Relaxed crystal structures

Li2Ge2O5 (Ccc2), relaxed in r2SCAN:
{"group": "Ccc2", "cell": {"a": 5.946, "b": 15.301, "c": 4.958}, "sites": [["Li", "8d", 0.3501, 0.0553, 0.018], ["Ge", "8d", 0.1602, 0.1459, 0.5128], ["O", "8d", 0.1129, 0.1346, 0.8651], ["O", "8d", 0.3392, 0.0666, 0.4048], ["O", "4c", 0.25, 0.25, 0.4216]]}

LiScGeO4 (P4122), relaxed in r2SCAN:
{"group": "P4_122", "cell": {"a": 6.003, "c": 8.396}, "sites": [["Li", "4c", 0.2482, 0.2482, 0.375], ["Sc", "4a", 0, 0.2669, 0], ["Ge", "4b", 0.5, 0.2653, 0], ["O", "8d", 0.9529, 0.73, 0.2511], ["O", "8d", 0.5087, 0.2735, 0.227]]}

LiScGe2O6 (C2/c), relaxed in r2SCAN:
{"group": "C2/c", "cell": {"a": 9.939, "b": 9.179, "c": 5.454, "beta": 108.05}, "sites": [["Li", "4e", 0, 0.2378, 0.25], ["Sc", "4e", 0, 0.8957, 0.25], ["Ge", "8f", 0.3021, 0.0896, 0.2621], ["O", "8f", 0.1157, 0.081, 0.1448], ["O", "8f", 0.3768, 0.2556, 0.3742], ["O", "8f", 0.3626, 0.045, 1.0003]]}

Li2GeO3 (Pnma), relaxed in r2SCAN:
{"group": "Pnma", "cell": {"a": 4.857, "b": 9.636, "c": 5.476}, "sites": [["Li", "8d", 0.1902, 0.0769, 0.9048], ["Ge", "4c", 0.694, 0.25, 0.072], ["O", "8d", 0.7879, 0.0984, 0.931], ["O", "4c", 0.3237, 0.25, 0.1163]]}

Li2GeO3 (Cc), relaxed in r2SCAN:
{"group": "Cc", "cell": {"a": 5.371, "b": 9.436, "c": 5.224, "beta": 107.4}, "sites": [["Ge", "4a", 0, 0.0884, 0], ["Li", "4a", -0.0239, 0.4151, -0.0177], ["Li", "4a", -0.0121, 0.7412, -0.023], ["O", "4a", 0.3351, 0.0824, 0.0964], ["O", "4a", 0.8616, 0.236, 0.0934], ["O", "4a", 0.8771, 0.934, 0.1376]]}

Li4Ge7O16 (R-3m), relaxed in r2SCAN:
{"group": "R-3m", "cell": {"a": 5.748, "c": 28.272}, "sites": [["Ge", "3a", 0, 0, 0], ["Ge", "18h", 0.1713, 0.8287, 0.0851], ["Li", "6c", 0, 0, 0.1902], ["Li", "6c", 0, 0, 0.3091], ["O", "6c", 0, 0, 0.1183], ["O", "6c", 0, 0, 0.3786], ["O", "18h", 0.8544, 0.1456, 0.0428], ["O", "18h", 0.4946, 0.5054, 0.1149]]}

Li4Ge7O16 (P2/m), relaxed in r2SCAN:
{"group": "P2/m", "cell": {"a": 5.738, "b": 5.73, "c": 8.18, "beta": 89.87}, "sites": [["Ge", "1d", 0.5, 0, 0], ["Ge", "1f", 0, 0.5, 0.5], ["Ge", "1h", 0.5, 0.5, 0.5], ["Ge", "4o", 0.7589, 0.2412, 0.2381], ["Li", "2m", 0.2434, 0, 0.3759], ["Li", "2n", 0.2636, 0.5, 0.1134], ["O", "2m", 0.5194, 0, 0.2436], ["O", "2m", 0.9583, 0, 0.2718], ["O", "2n", 0.0235, 0.5, 0.7354], ["O", "2n", 0.4696, 0.5, 0.7289], ["O", "4o", 0.2496, 0.2814, 0.5092], ["O", "4o", 0.2749, 0.2362, 0.978]]}

LiScGe2O6 (R-3), relaxed in r2SCAN:
{"group": "R-3", "cell": {"a": 5.013, "c": 27.838}, "sites": [["Li", "6c", 0, 0, 0.1832], ["Sc", "6c", 0, 0, 0.3171], ["Ge", "6c", 0, 0, 0.082], ["Ge", "6c", 0, 0, 0.4259], ["O", "18f", 0.0133, 0.3693, 0.7852], ["O", "18f", 0.0154, 0.384, 0.291]]}

Li4Ge7O16 (R-3m), relaxed in PBEsol:
{"group": "R-3m", "cell": {"a": 5.768, "c": 28.439}, "sites": [["Li", "6c", 0, 0, 0.1904], ["Li", "6c", 0, 0, 0.309], ["Ge", "3a", 0, 0, 0], ["Ge", "18h", 0.1619, 0.8381, 0.5818], ["O", "6c", 0, 0, 0.1183], ["O", "6c", 0, 0, 0.3783], ["O", "18h", 0.1461, 0.8539, 0.9573], ["O", "18h", 0.1617, 0.8383, 0.448]]}

Li2GeO3 (Cmc21), relaxed in PBEsol:
{"group": "Cmc2_1", "cell": {"a": 9.609, "b": 5.463, "c": 4.854}, "sites": [["Li", "8b", 0.1753, 0.342, 0.005], ["Ge", "4a", 0, 0.1792, 0.4959], ["O", "8b", 0.1537, 0.3188, 0.4027], ["O", "4a", 0, 0.1364, 0.8695]]}

Li2GeO3 (P21/c), relaxed in r2SCAN:
{"group": "P2_1/c", "cell": {"a": 5.557, "b": 4.835, "c": 11.041, "beta": 120.01}, "sites": [["Li", "4e", 0.6531, 0.812, 0.3311], ["Li", "4e", 0.3438, 0.7993, 0.5061], ["Ge", "4e", -0.0001, 0.3071, 0.3387], ["O", "4e", 0.6934, 0.2189, 0.3303], ["O", "4e", 0.3044, 0.2181, 0.4851], ["O", "4e", -0.0012, 0.6797, 0.3161]]}
